Relaxed crystal structures

Ca3TeSe2 (C2/m), relaxed in r2SCAN:
{"group": "C2/m", "cell": {"a": 18.768, "b": 4.3, "c": 8.62, "beta": 103.33}, "sites": [["Ca", "4i", 0.1614, 0, 0.093], ["Ca", "4i", 0.165, 0, 0.571], ["Ca", "4i", 0.4968, 0, 0.7461], ["Te", "4i", 0.3332, 0, 0.1676], ["Se", "2a", 0, 0, 0], ["Se", "2c", 0, 0, 0.5], ["Se", "4i", 0.3337, 0, 0.6649]]}

Ca3TeSe2 (P-3m1), relaxed in r2SCAN:
{"group": "P-3m1", "cell": {"a": 4.297, "c": 10.56}, "sites": [["Te", "1a", 0, 0, 0], ["Ca", "2d", "1/3", "2/3", 0.1813], ["Se", "2d", "2/3", "1/3", 0.3404], ["Ca", "1b", 0, 0, 0.5]]}

Ca3TeSe2 (P63/mmc), relaxed in r2SCAN:
{"group": "P6_3/mmc", "cell": {"a": 4.286, "c": 21.279}, "sites": [["Te", "2b", 0, 0, 0.25], ["Ca", "2a", 0, 0, 0], ["Se", "4f", "1/3", "2/3", 0.0793], ["Ca", "4f", "1/3", "2/3", 0.6582]]}

Ca3TeSe2 (Fddd), relaxed in r2SCAN:
{"group": "Fddd", "origin": 2, "cell": {"a": 8.61, "b": 12.174, "c": 25.816}, "sites": [["Te", "16g", 0.125, 0.125, 0.7087], ["Se", "16g", 0.125, 0.125, 0.0414], ["Se", "16g", 0.125, 0.125, 0.8747], ["Ca", "16e", 0.8863, 0.125, 0.125], ["Ca", "32h", 0.6188, 0.3814, 0.0445]]}

Ca3TeSe2 (P-3m1), relaxed in r2SCAN:
{"group": "P-3m1", "cell": {"a": 4.298, "c": 137.212}, "sites": [["Te", "1a", 0, 0, 0], ["Ca", "2d", "1/3", "2/3", 0.0139], ["Te", "2d", "2/3", "1/3", 0.0278], ["Ca", "2c", 0, 0, 0.0418], ["Te", "2d", "1/3", "2/3", 0.0557], ["Ca", "2d", "2/3", "1/3", 0.0696], ["Te", "2c", 0, 0, 0.0835], ["Ca", "2d", "1/3", "2/3", 0.0974], ["Te", "2d", "2/3", "1/3", 0.1114], ["Ca", "2c", 0, 0, 0.1253], ["Te", "2d", "1/3", "2/3", 0.1392], ["Ca", "2d", "2/3", "1/3", 0.1531], ["Te", "2c", 0, 0, 0.167], ["Ca", "2d", "1/3", "2/3", 0.181], ["Se", "2d", "2/3", "1/3", 0.1932], ["Ca", "2c", 0, 0, 0.2055], ["Se", "2d", "1/3", "2/3", 0.2178], ["Ca", "2d", "2/3", "1/3", 0.2301], ["Se", "2c", 0, 0, 0.2423], ["Ca", "2d", "1/3", "2/3", 0.2546], ["Se", "2d", "2/3", "1/3", 0.2669], ["Ca", "2c", 0, 0, 0.2791], ["Se", "2d", "1/3", "2/3", 0.2914], ["Ca", "2d", "2/3", "1/3", 0.3037], ["Se", "2c", 0, 0, 0.316], ["Ca", "2d", "1/3", "2/3", 0.3282], ["Se", "2d", "2/3", "1/3", 0.3405], ["Ca", "2c", 0, 0, 0.3528], ["Se", "2d", "1/3", "2/3", 0.365], ["Ca", "2d", "2/3", "1/3", 0.3773], ["Se", "2c", 0, 0, 0.3896], ["Ca", "2d", "1/3", "2/3", 0.4018], ["Se", "2d", "2/3", "1/3", 0.4141], ["Ca", "2c", 0, 0, 0.4264], ["Se", "2d", "1/3", "2/3", 0.4387], ["Ca", "2d", "2/3", "1/3", 0.4509], ["Se", "2c", 0, 0, 0.4632], ["Ca", "2d", "1/3", "2/3", 0.4755], ["Se", "2d", "2/3", "1/3", 0.4877], ["Ca", "1b", 0, 0, 0.5]]}

Ca3TeSe2 (Cmcm), relaxed in r2SCAN:
{"group": "Cmcm", "cell": {"a": 4.135, "b": 39.589, "c": 4.353}, "sites": [["Ca", "4c", 0, 0.1146, 0.25], ["Ca", "4c", 0, 0.4561, 0.25], ["Ca", "4c", 0, 0.7872, 0.25], ["Se", "4c", 0, 0.0411, 0.25], ["Se", "4c", 0, 0.3826, 0.25], ["Te", "4c", 0, 0.7061, 0.25]]}

Ca3TeSe2 (P21/m), relaxed in r2SCAN:
{"group": "P2_1/m", "cell": {"a": 7.468, "b": 4.298, "c": 10.532, "beta": 89.94}, "sites": [["Te", "2e", 0.916, 0.25, 0.1683], ["Se", "2e", 0.2526, 0.25, 0.5018], ["Se", "2e", 0.5819, 0.25, 0.8289], ["Ca", "2e", 0.575, 0.25, 0.3376], ["Ca", "2e", 0.9074, 0.25, 0.6569], ["Ca", "2e", 0.2677, 0.25, 0.0057]]}

Ca3TeSe2 (P-3m1), relaxed in r2SCAN:
{"group": "P-3m1", "cell": {"a": 4.298, "c": 31.667}, "sites": [["Ca", "1a", 0, 0, 0], ["Ca", "2c", 0, 0, 0.3189], ["Ca", "2d", "1/3", "2/3", 0.1063], ["Ca", "2d", "1/3", "2/3", 0.4397], ["Ca", "2d", "1/3", "2/3", 0.7873], ["Te", "1b", 0, 0, 0.5], ["Te", "2d", "1/3", "2/3", 0.6206], ["Se", "2c", 0, 0, 0.1595], ["Se", "2d", "1/3", "2/3", 0.2659], ["Se", "2d", "1/3", "2/3", 0.9468]]}
